Relaxed structures: amorphous W58Ir25Fe17

A learned potential made each cell by melting and quenching, and DFT then relaxed it at 0 K.

A cell of the glass, with its volume free (Fe17Ir26W59), relaxed in r2SCAN:
102
Lattice="11.5566 0 0 0 11.5566 0 0 0 11.5566" pbc="T T T"
Ir 5.382 1.147 0.118
W 0.299 5.043 0.325
Ir 9.113 8.512 0.313
Fe 9.725 1.299 0.425
Ir 3.864 7.896 0.402
Ir 6.319 8.629 0.374
W 2.028 9.631 0.505
W 7.44 11.052 0.519
W 2.647 0.621 0.601
W 3.311 3.137 0.847
W 9.256 3.86 0.921
Ir 0.493 2.636 1.086
W 7.423 6.155 1.245
W 6.155 3.724 1.347
Fe 1.748 6.567 1.539
W 0.248 0.031 1.577
W 4.242 5.523 1.564
W 4.583 10.329 1.828
W 7.702 1.714 2.003
W 9.93 6.609 2.055
W 0.189 8.967 2.278
Fe 4.705 1.424 2.396
W 9.37 10.938 2.377
Ir 7.855 8.846 2.543
Fe 10.919 4.55 2.662
W 1.921 4.402 2.792
W 5.462 7.745 2.851
W 2.851 8.267 2.87
W 10.427 2.018 3.095
Fe 2.296 10.753 3.097
W 1.771 1.697 3.276
Ir 6.55 11.21 3.309
W 8.388 4.118 3.384
Fe 4.062 3.368 3.537
W 5.869 5.118 3.664
Ir 0.806 6.504 3.952
Fe 3.509 6.142 4.091
Ir 7.873 6.726 4.072
Ir 10.093 8.269 4.064
W 11.262 11.024 4.268
Fe 8.55 1.144 4.45
W 6.303 2.373 4.499
Ir 4.167 0.604 4.552
Ir 0.337 3.882 4.773
Fe 6.494 8.882 4.75
W 4.195 9.539 4.849
W 8.554 10.12 4.938
W 1.268 8.849 5.022
W 10.112 5.811 5.23
Fe 0.054 1.558 5.635
W 2.497 2.696 5.688
W 5.545 6.867 5.731
W 2.013 11.474 5.671
W 9.481 3.12 5.763
Ir 4.719 4.24 5.905
W 7.515 4.776 6.023
W 6.266 11.385 5.964
W 2.339 5.385 6.097
Fe 9.666 0.293 6.328
W 8.397 7.747 6.504
Ir 10.631 9.31 6.489
Ir 0.359 6.872 6.73
Ir 3.232 8.029 6.764
W 4.555 1.657 7.085
W 7.598 1.725 7.176
W 6.092 9.016 7.3
W 0.422 3.887 7.396
Fe 1.582 9.74 7.414
Fe 8.162 10.46 7.495
W 1.614 1.223 7.88
W 3.9 10.61 7.919
Ir 10.468 1.942 8.021
Fe 6.021 3.671 8
W 9.696 5.892 8.024
Ir 3.199 3.674 8.194
W 4.163 6.066 8.216
Ir 6.734 6.157 8.154
Fe 8.516 3.703 8.273
W 11.051 10.99 8.304
W 0.045 8.364 8.898
Fe 9.235 8.809 8.934
W 6.093 0.545 8.994
W 0.718 5.804 9.169
Ir 2.524 7.93 9.513
Ir 5.158 8.232 9.474
Ir 3.53 1.295 9.65
W 8.971 0.462 9.65
Ir 1.796 10.661 9.728
Ir 7.219 9.962 9.823
Fe 7.637 7.43 10.041
W 10.365 3.562 10.091
W 1.648 3.28 10.201
W 4.974 3.473 10.293
W 7.708 4.762 10.31
W 0.262 1.107 10.455
W 4.43 10.412 10.6
W 9.799 6.304 10.682
Ir 7.564 2.268 10.775
W 2.812 5.623 10.814
Ir 5.509 6.006 10.785
W 10.601 10.295 11.063
W 0.297 7.729 11.387

A cell of the glass, with its volume free (Fe17Ir24W57), relaxed in r2SCAN:
98
Lattice="11.3933 0 0 0 11.3933 0 0 0 11.3933" pbc="T T T"
Fe 10.639 3.165 0.217
Fe 6.596 1.668 0.403
W 3.547 4.414 0.535
Ir 5.868 8.542 0.573
W 6.604 4.143 0.889
W 10.769 10.219 0.9
W 9.405 5.19 1.141
Ir 2.005 0.238 1.337
W 0.777 5.427 1.288
Ir 1.524 2.819 1.424
Fe 8.77 2.684 1.521
Ir 3.491 9.358 1.624
W 8.357 0.224 1.675
W 4.189 1.991 1.824
W 3.391 6.8 1.846
W 10.892 1.224 1.908
W 7.306 6.742 1.91
Ir 1.095 8.028 1.919
Ir 9.773 7.901 1.984
W 5.555 11.057 2.174
Ir 7.615 9.298 2.403
Fe 5.236 5.354 2.55
Fe 6.698 2.026 2.802
W 10.957 3.812 3.18
W 2.913 4.094 3.217
W 0.908 10.172 3.243
W 5.393 8.234 3.34
W 7.817 4.244 3.362
Ir 9.763 10.365 3.632
Ir 3.242 11.16 3.553
W 9.614 6.096 3.769
W 1.476 6.145 3.865
W 1.58 1.716 3.975
W 9.414 1.741 4.047
W 7.2 11.167 4.241
Fe 3.932 6.248 4.442
Fe 8.413 8.45 4.52
W 4.691 1.579 4.616
W 5.312 4.04 4.646
Ir 6.813 6.44 4.648
W 2.763 8.731 4.643
W 11.244 8.078 4.78
Ir 5.014 10.179 5.171
Ir 11.353 0.18 5.341
Ir 7.244 2.248 5.335
Fe 9.296 3.989 5.521
Ir 11.388 5.363 5.699
W 2.654 3.58 5.831
Fe 4.939 7.804 5.996
Fe 8.816 0.19 6.117
W 2.796 0.327 6.174
W 0.021 2.734 6.222
W 9.057 6.766 6.249
Fe 7.151 4.539 6.361
Fe 4.792 5.487 6.612
W 2.367 6.761 6.56
W 7.12 9.142 6.64
Ir 9.862 9.395 6.642
W 1.142 9.548 6.662
W 6.098 0.398 6.87
Ir 5.206 2.968 7.236
Fe 6.823 6.747 7.38
W 8.509 2.217 7.629
W 3.86 9.525 7.551
W 11.359 7.216 7.768
W 10.82 0.462 7.867
Ir 0.947 4.807 8.006
W 1.84 2.143 8.137
Ir 8.937 4.909 8.124
Fe 4.251 6.929 8.402
Ir 4.183 0.894 8.551
W 3.429 4.596 8.63
W 8.222 10.559 8.592
Ir 9.021 7.763 8.788
Fe 1.788 8.341 8.786
Ir 1.915 10.948 8.828
Ir 10.646 2.88 8.949
W 6.305 4.938 8.924
Fe 5.674 10.407 9.027
Ir 6.788 1.422 9.228
W 6.417 8.204 9.334
W 10.798 9.776 9.359
W 10.576 5.34 10.051
W 5.075 3.05 10.243
Ir 3.884 8.644 10.215
W 2.093 6.44 10.33
W 8.331 3.44 10.38
W 1.341 3.794 10.385
W 9.211 0.77 10.562
W 0.391 0.95 10.617
W 7.879 6.32 10.623
W 2.892 1.785 10.668
W 5 6.227 10.865
W 11.004 7.687 11.001
Fe 6.867 10.809 11.021
W 1.64 9.614 11.105
W 8.55 9.115 11.167
W 4.378 11.102 11.172

A cell of the glass, with its volume free (Fe17Ir24W57), relaxed in r2SCAN:
98
Lattice="11.3999 0 0 0 11.3999 0 0 0 11.3999" pbc="T T T"
Ir 10.917 7.33 0.198
Fe 6.979 10.289 0.187
W 1.218 3.392 0.251
W 8.306 3.356 0.267
W 2.222 7.863 0.288
W 0.017 0.249 0.393
W 4.648 0.092 0.535
W 10.394 4.883 0.866
Ir 2.157 10.348 1.104
Fe 4.879 6.266 1.181
Ir 5.943 3.501 1.345
W 4.577 8.942 1.361
Ir 7.134 1.15 1.574
W 3.322 4.383 1.642
Fe 1.363 5.946 1.567
W 10.378 2.111 1.773
W 7.662 5.646 1.779
W 9.173 10.966 1.79
Ir 8.696 8.265 1.865
Ir 2.005 1.671 2.032
W 11.283 9.084 1.979
W 4.636 1.815 2.749
Fe 6.626 10.183 2.675
Ir 10.389 6.544 2.85
W 6.362 7.627 2.948
W 0.579 3.91 3.025
Ir 9.24 3.954 3.168
Ir 2.18 8.695 3.178
W 3.532 10.991 3.198
W 0.332 11.295 3.332
Ir 5.448 4.935 3.432
W 3.71 6.777 3.378
Fe 7.066 2.908 3.514
W 8.922 1.174 3.942
Ir 3.029 3.505 3.976
Fe 1.405 6.097 4.133
W 9.291 9.86 4.106
Fe 8.474 7.379 4.453
W 6.335 0.553 4.576
Fe 7.581 5.202 4.618
W 0.02 8.307 4.728
W 4.616 9.212 4.704
Fe 10.797 2.509 4.752
W 1.695 1.551 4.907
Fe 7.057 9.382 4.98
W 10.226 5.375 5.113
Fe 5.329 3 5.184
Ir 1.921 10.273 5.315
Ir 3.813 5.292 5.635
W 5.826 6.957 5.555
W 4.042 0.475 5.838
Ir 1.079 4.216 5.788
W 2.651 7.697 5.936
W 8.419 3.14 6.016
W 10.86 11.321 5.996
Ir 8.231 11.381 6.318
W 9.447 8.761 6.542
W 3.223 2.79 6.802
Ir 6.254 4.705 6.813
W 0.452 6.638 6.945
Fe 5.827 10.666 6.967
W 8.554 6.231 7.066
Ir 0.087 2.151 7.166
Fe 6.776 8.538 7.155
W 6.301 1.89 7.291
W 0.74 9.322 7.44
Ir 3.646 9.593 7.467
W 10.423 4.471 7.847
W 1.941 0.318 7.857
Ir 2.398 5.151 7.928
W 4.364 6.888 7.858
W 9.09 1.65 8.202
Ir 9.825 10.434 8.543
W 4.765 3.774 8.729
W 7.778 3.945 8.812
W 4.425 0.756 8.862
W 6.624 6.578 8.899
W 10.451 7.621 8.919
W 7.277 11.134 8.976
Ir 2.117 7.606 9.055
Fe 8.1 8.56 9.108
W 1.895 2.888 9.15
Fe 11.379 0.803 9.342
W 5.536 9.325 9.491
W 0.522 5.52 9.957
W 10.468 3.014 10.126
Fe 3.238 9.771 10.112
W 0.607 9.692 10.171
W 6.47 1.928 10.297
W 8.874 5.849 10.271
W 3.139 5.304 10.495
Fe 4.425 7.397 10.529
Ir 2.314 0.679 10.551
Ir 8.954 0.794 10.8
W 5.97 4.969 10.763
W 9.426 9.413 10.992
W 3.95 2.609 11.118
Ir 6.855 7.677 11.387

A cell of the glass, with its volume free (Fe17Ir26W59), relaxed in r2SCAN:
102
Lattice="11.5583 0 0 0 11.5583 0 0 0 11.5583" pbc="T T T"
W 6.885 6.083 0.001
W 6.755 1.773 0.122
W 1.538 3.555 0.319
W 0.359 6.123 0.281
Ir 4.122 2.29 0.66
W 5.03 11.309 0.824
W 9.321 1.26 0.975
W 8.08 8.428 1.139
W 10.776 8.405 1.149
Ir 10.646 3.72 1.164
Ir 9.253 5.907 1.423
Fe 3.547 9.549 1.504
W 5.569 4.344 1.572
Ir 4.682 6.922 1.589
W 0.555 1.405 1.71
Fe 7.37 11.072 1.684
Ir 2.825 5.057 1.893
W 2.019 7.539 1.909
W 1.235 10.269 1.888
W 8.063 3.457 2.19
Fe 5.944 8.948 2.273
W 9.879 10.572 2.392
Fe 3.207 0.607 2.514
W 5.875 1.659 2.805
Ir 7.104 6.261 2.86
Ir 11.438 6.392 2.901
Fe 0.862 3.946 3.069
W 3.696 3.094 3.273
W 9.256 7.724 3.499
W 10.346 2.217 3.571
Fe 7.836 9.755 3.722
W 5.273 10.75 3.752
W 9.608 4.822 3.907
Ir 4.686 5.656 3.892
W 3.608 8.223 3.95
W 8.054 0.877 3.961
W 0.464 8.731 3.98
Ir 0.196 11.413 3.986
Fe 2.645 10.49 4.249
W 1.713 1.862 4.413
W 6.716 4.088 4.35
Ir 2.004 6.137 4.499
W 6.164 7.884 4.675
W 9.68 10.741 5.33
W 4.012 0.859 5.389
W 0.159 3.902 5.557
W 10.917 6.911 5.61
W 3.657 4.051 5.712
W 6.367 1.914 5.77
Fe 8.253 6 5.825
Fe 8.633 8.503 5.797
Ir 8.733 3.311 5.874
W 6.819 10.472 5.943
Ir 10.992 1.492 6.078
Ir 4.198 6.773 6.345
W 1.825 8.336 6.282
W 4.22 9.64 6.355
W 1.335 11.121 6.385
Fe 8.559 0.892 6.824
W 2.153 2.283 6.983
W 6.099 4.768 6.987
W 1.617 5.596 7.02
Ir 10.912 9.186 6.981
W 6.735 7.708 7.226
Ir 10.344 5.144 7.403
Ir 4.718 2.458 7.754
Fe 9.284 7.424 7.877
Ir 3.523 0.035 7.972
W 6.213 0.284 8.087
W 8.368 10.042 8.088
Ir 9.972 2.632 8.247
W 10.594 11.54 8.237
Ir 3.69 4.854 8.331
W 7.425 2.655 8.42
Fe 0.862 3.739 8.572
W 2.969 7.705 8.615
Fe 5.39 9.355 8.61
W 0.201 7.124 8.663
W 1.415 9.928 8.716
W 7.95 5.392 8.778
Ir 1.186 0.969 9.056
W 5.391 6.581 9.199
W 10.384 9.106 9.688
W 2.932 2.782 9.806
W 7.56 8.219 9.825
Ir 8.755 0.916 9.874
Fe 1.841 5.685 9.915
Fe 4.755 1.038 10.041
W 5.726 3.733 10.012
Ir 10.683 4.625 10.008
Ir 3.656 10.102 10.289
Ir 6.669 10.813 10.415
W 11.072 2.131 10.579
Ir 9.543 6.864 10.595
Fe 3.412 7.481 11.031
W 8.382 3.83 11.148
W 3.933 5.111 11.136
W 1.439 8.828 11.057
Ir 5.565 8.592 11.345
W 11.273 11.052 11.265
W 2.264 0.421 11.444
Fe 8.869 10.31 11.353
